Relaxed structures: amorphous SiO2/HfO2 with an oxide layer of 75% Be and 25% Zr

Each slab has the added oxide between SiO2 below and HfO2 above. Learned potentials melted, quenched and relaxed it. DFT then relaxed only its middle, for up to 12 steps.

A slab (Be6Hf24O106Si24Zr2), relaxed in r2SCAN:
162
Lattice="10.5 0 0 0 10.5 0 0 0 28" pbc="T T F"
O 7.506 3.908 5.132
O 5.923 6.235 5.322
O 10.264 2.8 5.409
Si 8.931 3.667 5.918
Si 6.281 4.722 5.893
O 1.143 0.468 6.04
O 2.437 2.69 6.046
O 4.933 3.802 5.965
O 3.517 6.931 5.951
O 5.306 8.948 5.964
O 9.44 5.187 6.228
Si 5.055 7.336 6.187
O 4.754 1.205 6.257
Si 0.943 2.064 6.325
O 1.452 8.335 6.446
Si 3.985 2.627 6.594
O 1.377 5.684 6.771
Si 4.836 10.209 6.922
Si 2.263 7.018 6.954
Si 1.723 9.815 7.024
O 8.547 2.899 7.301
O 3.308 9.922 7.35
O 6.855 5.044 7.382
Si 10.419 5.594 7.449
O 5.298 7.05 7.775
O 0.447 2.175 7.894
O 3.798 2.827 8.199
O 10.167 6.987 8.226
O 5.816 10.239 8.228
Si 6.586 6.3 8.367
O 7.691 7.498 8.432
O 1.031 9.946 8.446
Si 9.658 3 8.48
O 2.628 7.058 8.534
O 10.247 4.505 8.632
Si 9.058 7.651 9.221
O 9.4 9.192 9.54
Si 6.022 0.427 9.68
O 7.56 0.897 9.738
Si 3.742 2.562 9.799
Si 0.472 9.388 9.82
O 6.711 5.644 9.867
O 5.071 1.687 10
O 9.392 2.615 10.042
Si 2.536 7.45 10.085
O 1.025 7.952 10.31
O 2.429 1.791 10.388
O 3.559 8.648 10.419
O 8.887 6.939 10.632
O 3.732 3.908 10.684
Si 8.317 1.662 10.935
O 5.725 9.91 10.893
O 0.909 10.353 10.976
Be 10.136 4.141 11.054
Si 7.824 5.808 11.092
O 2.838 6.248 11.073
O 1.094 4.231 11.313
O 8.795 4.602 11.507
Si 2.594 4.724 11.53
Si 1.975 0.841 11.628
Si 4.337 9.458 11.577
O 9.191 0.705 11.868
O 7.313 2.428 11.891
O 3.35 0.135 12.127
O 7.049 6.308 12.404
O 4.76 8.596 12.846
O 1.063 1.318 12.911
O 2.983 4.737 13.144
Si 10.068 0.642 13.229
O 5.717 4.19 13.563
O 0.526 6.898 13.654
O 10.168 9.578 13.654
Hf 7.072 2.815 13.815
Be 4.329 4.546 13.962
O 9.279 1.585 14.328
Zr 7.23 6.144 14.309
Si 10.155 8.078 14.344
Si 4.396 8.277 14.372
O 8.631 7.508 14.536
O 6.163 1.343 14.571
O 2.99 7.591 14.588
Zr 1.886 5.834 14.681
O 5.523 7.137 14.784
O 7.79 4.324 15.124
O 0.717 4.383 15.262
O 4.04 5.001 15.431
O 4.654 9.555 15.361
Be 5.514 0.384 15.504
Be 9.44 1.666 15.85
O 0.342 8.295 15.802
Be 4.883 6.311 15.993
O 9.676 0.505 16.846
O 9.263 2.883 16.831
O 6.183 5.811 16.855
O 5.551 0.536 17.047
O 2.351 2.822 17.016
O 2.17 5.522 17.047
O 4.145 7.265 17.058
O 5.773 3.249 17.154
Hf 0.565 4.153 17.221
O 9.387 5.462 17.186
Hf 3.899 4.047 17.334
Hf 7.614 4.291 17.255
O 2.363 10.238 17.329
Hf 0.399 9.455 17.379
Hf 4.335 9.391 17.562
O 6.318 8.627 18.027
O 8.974 8.568 18.057
Be 7.659 9.345 18.264
O 0.865 7.874 18.537
Hf 2.319 1.44 18.605
Hf 9.335 1.6 18.627
Hf 5.824 1.729 18.634
Hf 2.526 6.779 18.646
Hf 5.7 6.839 18.616
O 0.56 2.671 18.735
Hf 9.542 6.743 18.684
O 7.649 2.827 18.786
O 4.009 2.672 18.883
O 7.641 0.208 19.029
O 4.124 5.351 18.994
O 7.579 5.736 19.022
O 0.508 0.187 19.13
O 4.165 0.225 19.138
O 0.648 5.416 19.107
O 3.998 8.085 19.217
O 2.352 6.609 20.748
O 5.85 6.613 20.747
O 2.353 1.362 20.764
O 5.854 1.366 20.764
O 9.355 1.361 20.765
O 9.356 6.61 20.751
O 2.353 4.08 20.948
O 9.357 4.08 20.947
O 5.855 4.084 20.951
O 2.353 9.335 20.955
O 5.855 9.338 20.959
O 9.353 9.334 20.955
Hf 0.606 5.196 21.23
Hf 4.103 5.196 21.229
Hf 7.607 5.196 21.227
Hf 0.604 10.448 21.247
Hf 4.104 10.448 21.246
Hf 7.605 10.45 21.248
Hf 2.354 2.611 22.346
Hf 5.855 2.614 22.346
Hf 9.356 2.614 22.345
Hf 2.353 7.855 22.337
Hf 5.853 7.856 22.337
Hf 9.353 7.858 22.338
O 0.607 1.315 22.723
O 4.105 1.314 22.721
O 7.605 1.316 22.723
O 0.607 6.56 22.707
O 4.102 6.559 22.705
O 7.602 6.561 22.701
O 0.604 3.758 22.764
O 4.103 3.757 22.762
O 7.607 3.759 22.761
O 0.602 9.002 22.768
O 4.102 9 22.766
O 7.604 9.002 22.77

A slab (Be6Hf24O106Si24Zr2), relaxed in r2SCAN:
162
Lattice="10.5 0 0 0 10.5 0 0 0 28" pbc="T T F"
O 0.204 5.249 5.312
O 2.096 7.242 5.446
O 9.776 2.42 5.567
O 7.091 1.838 5.713
O 10 7.893 5.668
O 7.37 8.236 5.651
O 4.869 7.239 5.782
O 8.949 10.359 5.776
Si 0.604 6.722 5.933
Si 10.411 3.842 6.149
Si 8.625 1.405 6.199
Si 8.78 8.806 6.249
O 4.255 3.054 6.317
Si 3.409 7.758 6.29
O 3.461 9.398 6.315
Si 6.324 7.329 6.503
Si 5.748 2.313 6.6
O 1.421 3.504 6.732
O 7.015 5.874 6.692
O 5.224 0.851 7.121
O 9.135 4.276 7.062
Si 2.862 2.906 7.239
Si 3.783 0.12 7.346
O 2.651 1.291 7.308
O 6.499 3.457 7.472
Si 7.624 4.631 7.516
O 0.657 6.54 7.55
O 8.755 1.414 7.842
O 3.221 7.095 7.768
O 8.639 8.682 7.898
O 6.136 8.044 7.967
Si 1.826 6.92 8.592
O 3.176 3.6 8.697
O 3.758 9.966 8.807
Si 7.291 8.768 8.857
O 7.843 4.937 9.08
O 7.026 10.352 9.105
Si 8.21 0.976 9.307
O 1.703 8.393 9.394
O 1.89 5.721 9.685
O 7.472 2.323 9.827
Si 2.709 4.356 10.019
Si 2.646 9.643 9.957
Si 7.822 3.814 10.249
O 2.002 0.605 10.33
O 7.437 8.027 10.259
O 9.343 0.6 10.364
O 4.12 4.793 10.66
O 1.812 3.29 10.855
O 9.323 3.969 10.876
O 6.695 4.006 11.432
O 3.284 9.182 11.396
Si 1.958 1.777 11.482
Si 5.316 4.875 11.72
O 5.891 6.374 11.668
Si 7.244 7.252 11.65
Be 9.727 1.025 11.756
O 8.535 6.304 11.784
Si 9.446 5.026 12.103
O 0.654 1.375 12.385
O 3.308 1.868 12.369
O 0.37 5.56 12.646
O 7.101 8.302 12.876
Si 3.084 8.621 12.895
O 8.83 1.126 13.017
O 4.698 4.188 13.043
O 1.488 8.178 13.085
O 4.049 7.409 13.223
O 8.904 4.092 13.345
O 5.692 1.804 13.415
Si 4.295 2.618 13.442
Be 1.232 6.624 13.388
Hf 7.503 2.537 13.727
Be 8.05 9.123 13.824
Be 0.519 9.062 13.966
O 9.536 8.906 14.177
O 3.531 9.619 14.176
Zr 5.515 8.129 14.519
Hf 10.323 1.398 14.598
O 0.785 3.093 14.697
O 3.557 2.785 14.847
Zr 10.205 4.997 14.837
O 1.355 6.223 14.846
O 1.168 10.205 14.793
O 8.959 6.444 14.862
O 7.088 9.593 14.921
O 5.942 6.406 15.023
O 6.758 3.795 15.068
Be 9.499 7.756 15.33
O 8.517 1.969 15.392
Be 5.834 4.972 15.418
Si 2.617 9.879 15.592
Hf 2.235 2.731 16.299
O 3.121 0.688 16.385
O 2.608 8.481 16.435
O 10.454 7.91 16.545
O 5.235 8.733 16.513
O 0.522 1.5 16.582
O 5.234 4.496 16.757
O 0.019 5.022 16.804
O 5.972 1.25 16.861
O 2.529 4.678 16.878
Hf 6.922 9.925 16.9
Hf 6.861 3.099 17.038
Hf 1.652 6.582 16.955
O 7.774 7.949 17.224
O 7.712 5.068 17.342
O 8.709 10.275 17.739
Si 7.389 6.544 17.968
O 3.248 2.692 18.139
O 8.554 2.781 18.128
O 3.343 6.586 18.236
Hf 4.431 1.074 18.321
Hf 10.047 1.258 18.311
Hf 4.084 4.609 18.297
Hf 4.309 8.365 18.31
Hf 9.707 8.366 18.336
Hf 9.541 4.588 18.439
O 5.941 6.628 18.698
O 0.673 6.718 18.747
O 3.346 9.989 18.712
O 0.485 3.081 18.832
O 5.741 3.05 18.792
O 5.917 9.914 18.755
O 0.452 9.977 18.828
O 8.662 6.537 18.986
O 4.677 1.276 20.44
O 9.929 1.277 20.439
O 4.677 4.777 20.442
O 9.928 4.776 20.437
O 4.678 8.275 20.438
O 9.927 8.282 20.438
O 1.956 1.281 20.634
O 7.206 1.274 20.639
O 1.956 4.779 20.635
O 7.204 4.773 20.635
O 1.955 8.282 20.631
O 7.205 8.277 20.637
Hf 0.842 3.03 20.922
Hf 6.09 3.023 20.925
Hf 0.842 6.531 20.919
Hf 6.091 6.525 20.924
Hf 0.839 10.031 20.92
Hf 6.091 10.026 20.925
Hf 3.425 1.277 22.025
Hf 8.679 1.275 22.027
Hf 3.428 4.778 22.027
Hf 8.678 4.775 22.022
Hf 3.425 8.279 22.022
Hf 8.678 8.278 22.025
O 4.722 3.026 22.399
O 9.973 3.029 22.395
O 2.282 6.531 22.446
O 4.724 6.53 22.398
O 7.534 6.525 22.447
O 9.974 6.53 22.392
O 2.275 10.03 22.45
O 4.716 10.026 22.392
O 9.969 10.031 22.394
O 2.28 3.03 22.451
O 7.532 3.026 22.452
O 7.527 10.027 22.458

A slab (Be6Hf24O106Si24Zr2), relaxed in r2SCAN:
162
Lattice="10.5 0 0 0 10.5 0 0 0 28" pbc="T T F"
O 7.592 0.254 5.277
O 5.003 0.852 5.267
O 8.409 8.034 5.282
O 10.147 10.115 5.502
O 2.281 0.068 5.553
O 4.732 4.597 5.716
O 7.334 5.437 5.654
O 6.743 2.852 5.822
Si 8.635 9.6 5.804
Si 6.46 1.243 5.937
O 3.147 2.494 6.02
O 2.041 4.934 5.99
Si 3.574 0.929 6.065
O 9.927 5.965 6.087
Si 8.407 6.592 6.112
Si 6.264 4.363 6.272
Si 3.355 4.049 6.405
Si 0.918 10.482 6.451
Si 0.693 5.272 6.858
O 0.814 1.424 7.173
O 8.428 9.501 7.413
O 3.861 0.274 7.541
O 6.341 0.931 7.529
O 0.218 3.897 7.523
O 7.872 6.981 7.604
O 5.873 8.886 7.72
O 0.94 9.397 7.655
O 6.105 4.55 7.904
O 3.555 4.084 8.031
O 1.153 6.205 8.085
Si 7.405 8.448 8.109
Si 5.293 10.36 8.182
Si 0.314 2.493 8.264
O 9.287 2.164 8.657
Si 4.897 4.13 8.944
Si 0.884 9.549 9.273
O 1.238 2.693 9.648
Si 1.03 6.691 9.574
O 10.349 0.212 9.656
O 5.223 2.764 9.708
O 7.491 8.396 9.711
O 7.365 1.229 9.849
O 0.31 8.119 9.753
O 4.952 10.389 9.77
Si 8.984 1.116 9.943
O 4.831 5.328 10.001
O 2.563 6.806 9.982
O 2.344 9.713 9.96
O 0.189 5.681 10.498
Si 3.982 6.526 10.59
Si 6.392 2.218 10.689
Si 3.621 10.392 10.714
O 4.891 7.811 10.753
O 3.134 1.405 10.975
Si 2.039 2.562 11.058
O 7.282 3.578 11.082
Si 7.951 8.636 11.245
O 8.557 10.127 11.236
O 9.299 1.911 11.418
Be 8.757 3.322 11.547
O 2.814 3.937 11.488
O 8.863 7.35 11.632
Be 7.428 4.968 11.784
Si 9.894 6.133 11.845
O 5.879 1.587 12.038
O 8.987 4.785 12.112
O 3.716 6.213 12.219
O 3.954 9.783 12.205
Be 9.16 0.534 12.381
O 1.191 2.275 12.438
O 6.849 8.775 12.446
O 6.508 5.886 12.54
Si 3.387 4.682 12.81
Zr 5.123 7.95 12.761
O 10.493 10.406 12.83
O 0.415 6.5 13.015
Si 0.958 1.011 13.403
Be 6.313 1.102 13.378
O 4.805 4.149 13.396
O 7.899 0.973 13.728
Be 3.882 10.294 13.758
Si 5.923 5.234 13.911
O 2.459 4.879 14.07
O 2.356 0.545 14.156
O 5.141 0.694 14.41
O 4.207 8.831 14.425
O 5.284 6.594 14.617
O 0.136 1.451 14.84
O 6.912 4.444 14.836
Hf 1.239 6.28 14.758
Hf 8.662 1.157 15.495
O 0.151 4.902 15.484
O 0.3 7.929 15.503
Hf 1.754 0.997 16.124
O 6.754 2.029 16.131
Be 6.69 3.644 16.06
Hf 4.639 7.816 16.178
Zr 5.016 0.83 16.428
O 2.868 6.729 16.402
O 3.428 2.18 16.627
O 8.533 9.945 16.604
O 3.241 10.016 16.673
O 8.895 2.743 16.784
O 5.803 9.489 16.899
Hf 9.95 8.319 17.131
O 0.944 2.51 17.245
Hf 10.094 4.316 17.214
O 9.121 6.289 17.166
O 0.697 10.179 17.272
O 5.97 6.94 17.363
O 6.604 4.262 17.489
Hf 7.447 2.601 18.334
Hf 7.449 6.095 18.259
Hf 2.431 6.287 18.329
Hf 7.285 9.9 18.328
O 6.02 1.099 18.375
Hf 2.52 2.941 18.359
O 1.151 4.737 18.37
O 0.971 7.827 18.356
Hf 2.26 9.559 18.408
O 3.608 4.6 18.823
O 3.543 8.008 18.819
O 8.357 8.139 18.754
O 8.565 0.921 18.867
O 2.999 0.982 18.893
O 8.702 4.357 18.89
O 2.187 2.752 20.482
O 7.436 2.755 20.493
O 2.184 6.256 20.486
O 7.432 6.258 20.499
O 2.183 9.747 20.482
O 7.43 9.751 20.495
O 4.716 2.751 20.683
O 9.963 2.753 20.687
O 4.715 6.251 20.68
O 9.961 6.253 20.687
O 4.712 9.749 20.688
O 9.959 9.748 20.691
Hf 3.602 1 20.965
Hf 8.851 1.001 20.977
Hf 3.6 4.5 20.965
Hf 8.848 4.502 20.98
Hf 3.597 7.999 20.968
Hf 8.845 8.001 20.981
Hf 0.941 2.749 22.07
Hf 6.186 2.75 22.077
Hf 0.935 6.25 22.073
Hf 6.18 6.25 22.08
Hf 0.939 9.747 22.072
Hf 6.184 9.749 22.08
O 2.234 0.997 22.436
O 7.481 1.002 22.448
O 2.234 4.496 22.439
O 2.234 8.002 22.446
O 5.039 1.002 22.499
O 10.294 1.001 22.499
O 5.037 4.503 22.497
O 7.48 4.498 22.454
O 10.293 4.503 22.501
O 5.037 7.997 22.499
O 7.48 8.005 22.46
O 10.291 7.998 22.504

A slab (Be6Hf24O106Si24Zr2), relaxed in r2SCAN:
162
Lattice="10.5 0 0 0 10.5 0 0 0 28" pbc="T T F"
O 1.678 7.81 5.191
O 2.26 10.498 5.424
O 1.025 2.388 5.634
O 1.518 5.007 5.689
O 9.948 6.637 5.656
O 4.038 8.484 5.843
Si 2.509 8.99 5.949
O 7.526 5.428 5.962
Si 1.042 6.544 5.973
Si 2.102 1.363 6.299
O 3.497 2.172 6.289
O 5.216 6.1 6.324
O 5.687 0.768 6.449
O 5.747 3.474 6.364
Si 0.705 3.779 6.409
O 9.637 4.157 6.382
Si 9.001 5.64 6.511
Si 6.244 4.941 6.81
Si 4.978 2.168 6.904
Si 4.938 7.596 6.852
O 6.199 8.6 7.124
O 2.074 9.091 7.502
O 1.365 6.654 7.572
Si 6.011 10.142 7.59
O 1.629 1.094 7.848
O 0.963 3.523 8.011
O 8.922 6.267 8.003
O 4.189 7.248 8.22
O 7.383 0.137 8.258
O 9.574 1.588 8.307
O 6.573 4.87 8.417
O 4.911 2.234 8.547
Si 1.471 7.997 8.497
O 4.709 10.22 8.616
Si 0.591 2.062 8.651
O 10.448 8.305 8.924
Si 8.236 1.189 9.126
O 7.458 2.59 9.25
Si 9.459 7.061 9.287
Si 4.562 1.019 9.581
Si 6.992 4.02 9.746
Si 3.715 6.97 9.71
O 2.322 7.77 9.845
O 3.505 5.383 9.955
O 0.877 2.162 10.231
O 10.324 5.991 10.152
O 8.198 7.534 10.242
O 3.136 0.958 10.312
O 8.604 0.491 10.507
O 5.636 3.972 10.635
O 8.206 4.585 10.702
O 5.67 1.154 10.751
O 4.751 7.495 10.842
Si 4.155 4.417 11.072
Si 2.149 1.903 11.19
Si 9.621 5.144 11.338
O 3.07 3.267 11.45
Be 8.134 10.443 11.776
Si 8.044 7.527 11.86
O 0.12 4.272 12.18
Si 5.045 6.946 12.334
Si 5.664 1.241 12.367
O 4.472 5.392 12.404
O 9.116 6.383 12.401
O 8.27 9.009 12.439
O 1.63 1.183 12.533
O 6.663 6.92 12.513
O 4.672 0.025 12.758
O 7.225 0.871 12.756
O 5.261 2.653 13.038
Be 0.903 4.529 13.497
O 4.457 7.93 13.453
O 10.27 9.969 13.73
Si 1.236 0.129 13.753
O 2.467 9.529 13.792
Si 4.076 9.485 13.845
O 2.614 4.613 14.117
Be 9.538 6.355 14.051
Be 8.96 9.103 14.08
Be 7.811 0.826 14.167
O 0.565 6.099 14.188
Hf 4.405 3.865 14.408
O 8.735 7.601 14.64
O 0.544 3.557 14.702
O 8.55 5.068 14.835
O 8.417 1.904 15.024
O 5.338 5.602 15.04
O 7.749 10.013 15.009
O 1.432 0.935 15.143
O 4.867 9.857 15.212
Zr 7.232 6.418 15.435
O 4.511 2.315 15.619
Hf 9.514 3.469 15.736
Hf 1.712 5.577 15.69
Be 6.328 9.514 15.716
O 6.376 8.025 16.507
O 3.345 4.561 16.711
O 2.846 7.07 16.654
Hf 8.361 0.774 16.781
O 0.02 5.087 16.759
O 9.965 9.932 16.849
Hf 1.139 0.691 17.029
Zr 4.42 0.961 17.036
O 2.904 9.938 17.021
O 6.394 0.016 17.061
O 10.091 2.014 17.126
Hf 4.659 6.12 17.127
O 6.626 5.351 17.155
O 7.607 2.53 17.44
O 2.537 1.934 17.74
O 8.85 7.279 18.112
O 4.95 2.494 18.354
Hf 2.776 8.509 18.377
Hf 3.12 3.617 18.542
Hf 6.627 3.799 18.484
O 0.962 7.448 18.53
O 4.67 7.614 18.497
Hf 9.938 8.857 18.533
Hf 6.294 8.965 18.462
Hf 10.11 5.742 18.552
O 4.728 4.963 18.925
O 1.218 10.016 18.939
O 8.181 9.978 18.892
O 1.425 4.767 19.026
O 4.751 10.104 18.966
O 8.39 4.775 19.062
O 3.032 3.571 20.64
O 6.535 3.571 20.642
O 10.035 3.572 20.644
O 3.034 8.821 20.629
O 6.531 8.823 20.63
O 10.034 8.826 20.628
O 3.033 0.847 20.824
O 6.534 0.847 20.828
O 10.034 0.852 20.826
O 3.034 6.095 20.835
O 6.535 6.095 20.834
O 10.034 6.098 20.824
Hf 1.283 4.98 21.124
Hf 4.784 4.981 21.125
Hf 8.284 4.98 21.126
Hf 1.283 10.232 21.111
Hf 4.782 10.231 21.11
Hf 8.284 10.234 21.11
Hf 3.034 2.313 22.22
Hf 6.534 2.313 22.222
Hf 10.034 2.314 22.224
Hf 3.034 7.569 22.216
Hf 6.535 7.57 22.216
Hf 10.034 7.568 22.211
O 1.284 1.164 22.642
O 4.782 1.164 22.64
O 8.284 1.164 22.644
O 1.285 3.606 22.596
O 4.782 3.606 22.595
O 8.283 3.606 22.598
O 1.279 6.419 22.646
O 4.784 6.419 22.649
O 8.287 6.42 22.646
O 1.282 8.859 22.582
O 4.782 8.86 22.583
O 8.28 8.859 22.579

A slab (Be6Hf24O106Si24Zr2), relaxed in r2SCAN:
162
Lattice="10.5 0 0 0 10.5 0 0 0 28" pbc="T T F"
O 0.426 2.668 5.094
O 3.056 2.138 5.216
O 5.72 2.302 5.159
O 8.345 2.953 5.247
O 6.562 4.777 5.725
Si 6.883 3.196 5.854
Si 4.426 1.811 6.007
Si 1.737 2.535 6.05
Si 9.728 3.36 5.955
O 4.343 6.039 6.049
O 10.031 4.957 6.08
O 3.531 8.483 6.127
O 1.696 6.511 6.228
O 4.562 0.267 6.384
Si 3.181 6.99 6.629
O 1.871 3.975 6.819
Si 5.746 5.693 6.774
Si 0.891 5.282 6.92
O 1.403 1.349 7.126
O 6.633 6.939 7.262
Si 4.098 9.515 7.25
O 4.299 2.592 7.43
O 6.863 2.815 7.449
O 9.836 2.84 7.509
O 9.449 0.381 7.984
Si 0.095 1.511 8.082
O 5.412 4.876 8.135
O 5.341 8.984 8.139
Si 5.512 3.273 8.249
O 3.284 7.019 8.264
O 7.892 8.933 8.311
O 2.936 9.624 8.402
O 0.522 5.616 8.458
Si 6.588 8.017 8.466
Si 8.714 10.041 9.163
Si 2.855 8.219 9.257
O 0.706 1.573 9.598
O 5.459 2.956 9.812
O 6.295 7.19 9.808
O 1.505 7.628 9.933
Si 1.12 5.997 9.953
O 7.738 0.542 10.067
O 9.749 9.398 10.153
O 2.337 5.046 10.39
O 3.898 8.544 10.422
O 3.134 0.622 10.652
Si 1.647 1.284 10.885
Be 2.748 3.868 11.205
O 0.015 5.972 11.172
Si 4.022 9.918 11.245
Si 5.774 3.541 11.288
O 6.462 5.012 11.347
Si 6.469 6.687 11.332
O 5.537 10.416 11.33
Be 0.051 9.355 11.373
Si 6.951 0.679 11.466
O 1.928 2.656 11.676
O 1.002 0.056 11.814
O 6.626 2.253 11.905
O 7.759 7.43 11.852
O 4.28 3.694 12.029
O 5.246 7.195 12.286
O 10.098 8.312 12.484
Si 10.395 6.672 12.625
Be 8.476 8.449 12.668
O 3.584 9.319 12.728
O 7.726 10.299 12.672
Si 4.597 8.159 13.398
O 9.191 5.998 13.499
O 1.262 6.525 13.499
O 3.383 1.181 13.832
Zr 1.655 0.13 13.894
O 10.429 1.315 13.86
Hf 3.789 3.016 13.951
O 3.693 7.174 14.289
O 5.625 9.018 14.3
O 8.233 8.248 14.361
O 7.775 1.949 14.499
Hf 7.259 10.043 14.63
Si 8.31 6.62 14.725
Si 2.108 7.251 14.695
O 1.673 8.827 14.73
Si 9.319 1.702 14.937
O 2.272 3.554 15.026
O 6.804 6.011 15.015
O 5.382 3.335 15.134
Be 6.524 2.277 15.384
O 9.021 0.232 15.738
O 1.585 0.842 15.825
O 6.13 0.773 15.942
O 9.831 2.852 15.988
O 9.158 6.259 16.044
O 2.093 6.505 16.106
Hf 1.296 2.857 16.551
Zr 5.851 5.174 16.559
O 7.28 3.67 17.047
Be 3.207 5.987 16.997
O 3.836 4.492 17.247
O 7.442 9.044 17.294
O 4.519 6.824 17.413
O 0.444 9.059 17.391
Hf 9.094 4.909 17.497
Hf 1.972 0.021 17.579
O 0.614 4.521 17.6
O 3.933 9.673 17.582
Hf 9.323 10.381 17.697
Hf 5.879 10.463 17.735
O 2.723 1.913 17.803
O 7.104 6.071 17.896
O 0.286 1.105 18.089
O 7.739 0.915 18.41
Be 1.587 5.087 18.649
O 5.341 1.621 18.669
O 2.111 6.581 18.744
O 9.428 6.583 18.74
Hf 3.919 3.158 18.836
Hf 7.598 7.738 18.832
Hf 3.857 8.036 18.828
Hf 7.218 2.778 18.946
Hf 0.479 7.812 18.941
O 8.846 3.901 19.282
O 5.733 8.838 19.303
O 5.681 4.058 19.412
O 9.188 9.078 19.362
O 2.141 9.176 19.358
O 2.279 4.063 19.489
O 0.406 2.69 21.044
O 3.908 2.69 21.04
O 7.416 2.688 21.044
O 0.405 7.942 21.033
O 3.907 7.942 21.034
O 7.411 7.937 21.036
O 0.404 5.216 21.235
O 3.905 5.215 21.237
O 7.408 5.215 21.236
O 0.405 10.469 21.227
O 3.91 10.469 21.23
O 7.409 10.465 21.225
Hf 2.153 4.101 21.526
Hf 5.656 4.103 21.527
Hf 9.156 4.098 21.53
Hf 9.157 9.348 21.513
Hf 2.155 9.354 21.514
Hf 5.658 9.351 21.517
Hf 0.406 1.433 22.623
Hf 3.909 1.437 22.622
Hf 7.409 1.43 22.623
Hf 0.404 6.689 22.619
Hf 3.904 6.691 22.62
Hf 7.407 6.688 22.622
O 2.156 0.287 23.042
O 5.661 0.287 23.046
O 9.155 0.282 23.043
O 2.158 2.728 22.997
O 5.656 2.729 22.997
O 9.157 2.725 23.005
O 5.656 5.543 23.049
O 2.153 7.982 22.986
O 5.652 7.983 22.992
O 9.156 7.98 22.992
O 2.153 5.54 23.05
O 9.154 5.538 23.053

A slab (Be6Hf24O106Si24Zr2), relaxed in r2SCAN:
162
Lattice="10.5 0 0 0 10.5 0 0 0 28" pbc="T T F"
O 8.34 2.939 5.16
O 9.342 5.638 5.4
O 2.795 9.296 5.591
O 4.373 0.968 5.748
O 0.24 7.899 5.724
O 0.444 3.66 5.759
Si 9.357 4.074 5.846
O 2.63 5.498 5.865
O 7.881 7.636 6.121
O 5.598 9.187 6.171
O 5.832 3.13 6.289
Si 9.432 7.019 6.268
Si 4.148 9.952 6.296
O 2.979 3.093 6.365
Si 1.805 4.212 6.49
O 5.072 6.774 6.458
Si 1.552 8.604 6.463
Si 4.413 2.364 6.597
Si 7.42 2.819 6.569
Si 6.339 7.835 6.735
Si 3.541 6.37 6.913
O 8.438 3.956 7.245
O 2.469 7.542 7.328
O 0.802 9.751 7.327
O 7.462 1.465 7.502
O 9.897 6.681 7.808
O 1.189 4.68 7.947
O 3.784 10.035 7.888
O 4.423 2.023 8.185
O 3.766 5.393 8.188
O 6.7 7.83 8.312
Si 0.62 0.262 8.566
O 9.77 1.144 8.553
O 1.883 1.278 8.567
Si 3.447 0.871 8.75
Si 0.252 5.694 8.808
Si 8.202 1.289 8.956
Si 3.132 6.17 9.532
O 4.095 7.515 9.485
O 1.543 6.46 9.583
Si 5.717 7.553 9.611
O 7.857 10.355 9.663
O 9.919 5.006 9.973
O 0.893 10.027 10.012
O 7.896 2.425 10.069
O 3.433 0.56 10.328
O 6.107 6.144 10.346
O 5.997 8.8 10.568
O 5.635 3.516 10.77
O 3.629 5.282 10.805
Si 6.837 10.111 10.887
Si 2.047 0.06 11.061
O 6.011 0.973 11.071
Si 5.186 5.01 11.116
Si 6.737 2.438 11.248
Si 9.82 4.846 11.615
O 8.258 4.947 11.944
O 2.583 9.258 11.86
O 1.449 1.212 12.007
O 10.481 3.427 12.078
O 0.148 6.053 12.338
O 7.443 9.779 12.401
Be 7.162 5.768 12.478
O 5.642 5.232 12.671
O 7.214 2.46 12.802
Si 0.299 2.021 12.855
O 9.502 1.113 13.012
O 5.106 8.74 13.007
Si 3.492 8.831 13.117
O 7.309 7.148 13.193
Be 8.047 1.18 13.343
Si 6.674 8.648 13.323
O 2.946 7.397 13.541
O 3.564 3.919 13.831
Be 4.942 4.484 13.883
Zr 1.019 6.892 13.895
O 3.244 10.039 14.21
O 0.912 2.326 14.357
O 7.469 1.053 14.826
O 9.858 7.647 14.837
O 8.379 4.799 14.937
O 7.002 8.884 14.898
O 1.28 5.355 14.976
Zr 2.2 3.664 15.138
O 5.793 4.317 15.166
Hf 8.12 6.698 15.167
Hf 7.417 3.06 15.295
O 1.595 8.531 15.595
Be 7.133 10.284 15.595
Si 2.63 9.764 15.659
O 1.901 0.469 16.476
O 6.534 6.665 16.626
O 8.925 2.639 16.72
O 3.907 9.56 16.694
O 3.606 3.665 16.754
O 9.016 6.924 16.956
Hf 0.118 8.182 17.026
O 9.641 10.137 17.029
O 6.341 2.818 17.144
O 6.647 10.123 17.056
O 1.03 3.403 17.235
Hf 5.296 4.869 17.151
O 4.087 6.627 17.153
Hf 0.208 1.516 17.257
Hf 5.487 8.313 17.347
O 0.966 6.39 17.495
Be 5.839 1.587 18.091
Be 0.538 4.929 18.102
O 1.753 8.646 18.368
Hf 8.088 3.075 18.528
O 6.993 4.858 18.458
Hf 8.195 10.071 18.522
Hf 2.966 10.279 18.515
Hf 2.764 3.243 18.561
Hf 8.079 6.558 18.61
Hf 2.665 6.727 18.571
O 6.977 8.288 18.742
O 1.74 1.385 18.761
O 4.42 1.366 18.755
O 9.604 1.448 18.949
O 9.582 4.835 18.876
O 7.093 1.323 18.962
O 4.365 4.7 18.985
O 9.547 8.366 18.968
O 4.302 8.485 18.997
O 1.797 4.891 19.114
O 3.211 3.126 20.629
O 8.463 3.126 20.619
O 3.213 6.625 20.63
O 8.464 6.626 20.619
O 3.211 10.128 20.63
O 8.462 10.127 20.62
O 0.49 3.123 20.819
O 5.737 3.122 20.824
O 0.491 6.623 20.817
O 5.738 6.621 20.823
O 0.489 10.122 20.821
O 5.737 10.122 20.824
Hf 4.624 1.372 21.116
Hf 9.876 1.372 21.104
Hf 4.624 4.872 21.116
Hf 9.876 4.873 21.104
Hf 4.626 8.372 21.114
Hf 9.877 8.372 21.104
Hf 1.959 3.121 22.212
Hf 7.213 3.121 22.206
Hf 1.959 6.622 22.211
Hf 7.213 6.621 22.205
Hf 1.959 10.121 22.212
Hf 7.213 10.121 22.206
O 0.813 1.372 22.632
O 3.254 1.375 22.588
O 6.067 1.371 22.637
O 8.506 1.375 22.576
O 0.812 4.873 22.633
O 3.253 4.872 22.587
O 6.066 4.872 22.637
O 8.506 4.874 22.574
O 0.812 8.371 22.634
O 3.254 8.374 22.586
O 6.066 8.371 22.637
O 8.505 8.373 22.574
